Relaxed structures: Y3Si5 on AlGaAs2(110)

The contact is strained to fit the semiconductor's face, in one or more orientations, and the learned potential PET-MAD chose the terminations. DFT then relaxed each cell, with the semiconductor's middle held.

A periodic cell with two interfaces (Al28As58Ga29Si40Y32), relaxed in r2SCAN:
187
Lattice="8.0294 0 0 0 11.3334 0 -0.0008 -1.4674 45.1357" pbc="T T T"
Al 2.007 2.833 0
Al 6.022 2.833 0
As 0 4.245 0
As 4.015 4.245 0
Al 2.007 8.5 0
Al 6.022 8.5 0
As 0 9.911 0
As 4.015 9.911 0
Ga 0 0 2.007
Ga 4.015 0 2.007
As 2.007 1.422 2.007
As 6.022 1.422 2.007
Ga 0 5.667 2.007
Ga 4.015 5.667 2.007
As 2.007 7.089 2.007
As 6.022 7.089 2.007
Al 2.007 2.833 4.015
Al 6.022 2.833 4.015
As 0 4.245 4.015
As 4.015 4.245 4.015
Al 2.007 8.5 4.015
Al 6.022 8.5 4.015
As 0 9.911 4.015
As 4.015 9.911 4.015
Ga 0 0 6.022
Ga 4.015 0 6.022
As 2.007 1.422 6.022
As 6.022 1.422 6.022
Ga 0 5.667 6.022
Ga 4.015 5.667 6.022
As 2.007 7.089 6.022
As 6.022 7.089 6.022
As 0.003 4.069 7.871
Al 2.084 2.811 8.045
Al 5.945 2.821 8.032
As 0 9.928 8.027
As 4.012 9.957 8.035
As 4.011 4.282 8.078
Al 2.023 8.474 8.098
Al 6.003 8.478 8.093
Ga 8.025 5.747 9.505
Ga 0.014 0.219 9.889
Ga 4.006 0.094 10.056
As 6.009 1.569 10.135
As 1.991 7.012 10.149
As 6.02 7.005 10.129
As 2.026 1.587 10.166
Ga 4.002 5.563 10.217
As 4.009 9.485 11.471
As 0.018 9.894 11.614
Y 7.994 7.215 12.206
Al 6.036 2.899 12.263
Al 2.005 2.847 12.374
As 4.017 4.312 12.547
Al 5.954 9.888 12.748
As 8.028 4.255 12.816
Al 2.096 9.894 12.822
Ga 2.043 0.749 13.972
As 6.026 0.778 13.955
Si 2.008 7.884 14.243
As 6.082 7.998 14.358
Y 4.07 6.159 15.159
Y 0.003 2.494 15.334
Y 4.001 9.944 15.302
Y 0.035 9.976 15.282
Y 4.031 2.473 15.355
Y 0.004 6.154 15.437
Si 6.005 4.329 16.299
Si 6.025 0.539 16.432
Si 2.015 0.586 16.363
As 2.055 4.471 16.472
Si 2.041 7.869 16.591
Si 6.003 6.377 17.505
Si 6.032 9.793 17.524
Si 2.006 9.962 17.608
Si 2.015 2.466 17.706
Si 6.028 2.484 17.677
Y 4.047 0.555 18.636
Y 8.005 0.56 18.635
Y 4.05 4.316 18.774
Y 8.006 4.32 18.763
Y 0.002 8.149 18.784
Y 4.022 8.154 18.78
Si 2.014 6.221 19.687
Si 6.024 6.221 19.832
Si 6.027 10.225 19.946
Si 2.009 10.306 20.013
Si 2.016 2.099 20.071
Si 6.027 2.158 20.05
Si 2.015 4.298 21.014
Si 2.015 8.157 21.012
Si 6.027 4.278 21.071
Si 6.024 8.165 21.057
Y 0.02 6.226 22.046
Y 4.006 6.226 22.049
Y 0.007 2.517 22.192
Y 4.02 2.516 22.199
Y 4.026 9.938 22.183
Y 8.028 9.937 22.179
Si 2.012 0.55 22.921
Si 6.026 0.563 23.001
Si 2.012 4.568 23.402
Si 6.028 7.825 23.432
Si 2.011 7.887 23.401
Si 6.027 4.653 23.457
Si 2.013 2.428 24.355
Si 6.028 2.473 24.383
Si 2.014 10.012 24.394
Si 6.028 9.984 24.39
Y 0.028 0.558 25.501
Y 3.998 0.557 25.503
Y 0.028 4.311 25.592
Y 3.998 4.311 25.591
Y 0.006 8.126 25.592
Y 4.021 8.125 25.592
Si 6.028 6.214 26.388
Si 6.028 2.313 26.713
Si 2.013 2.466 26.687
Si 2.013 6.267 26.69
Si 6.029 10.115 26.729
Si 2.012 9.93 26.755
Si 6.028 4.338 27.848
Si 6.028 8.059 27.894
Si 2.013 4.324 28.047
Ga 2.014 0.562 28.07
Si 2.012 8.114 28.274
Y 4.129 2.387 28.945
Y 7.926 2.386 28.948
Y 4.179 10.058 28.902
Y 7.876 10.059 28.903
Y 4.07 6.142 28.979
Y 7.985 6.143 28.98
As 6.027 0.557 30.354
Ga 2.012 0.284 30.512
Ga 4.047 4.312 31.2
Ga 8.005 4.312 31.201
As 6.026 5.883 31.189
Y 2.012 8.74 31.211
As 2.011 5.876 31.263
Al 6.025 1.344 32.75
Al 2.01 1.43 32.846
As 4.041 2.792 33.095
As 8.008 2.792 33.094
As 0.012 8.492 33.123
As 4.01 8.491 33.124
Al 6.026 7.119 33.22
Al 2.011 6.964 33.485
As 6.024 0.014 34.929
As 2.009 0.041 34.967
Ga 0.014 9.942 35.065
Ga 4.005 9.942 35.066
Ga 4.072 4.137 35.156
Ga 7.976 4.136 35.156
As 6.024 5.615 35.153
As 2.009 5.463 35.309
Al 6.023 1.316 37.047
Al 2.008 1.35 37.063
As 4.031 2.732 37.147
As 8.014 2.732 37.147
Al 6.023 7.064 37.124
As 4.018 8.494 37.085
As 8.028 8.494 37.085
Al 2.008 7.077 37.15
As 2.007 -0.045 39.114
As 6.021 -0.045 39.114
Ga -0.001 4.199 39.114
Ga 4.014 4.199 39.114
As 2.007 5.621 39.114
As 6.021 5.621 39.114
Ga -0.001 9.866 39.114
Ga 4.014 9.866 39.114
Al 2.007 1.366 41.121
Al 6.021 1.366 41.121
As -0.001 2.777 41.121
As 4.014 2.777 41.121
Al 2.007 7.033 41.121
Al 6.021 7.033 41.121
As -0.001 8.444 41.121
As 4.014 8.444 41.121
As 2.007 -0.045 43.128
As 6.021 -0.045 43.128
Ga -0.001 4.199 43.128
Ga 4.014 4.199 43.128
As 2.007 5.621 43.128
As 6.021 5.621 43.128
Ga -0.001 9.866 43.128
Ga 4.014 9.866 43.128
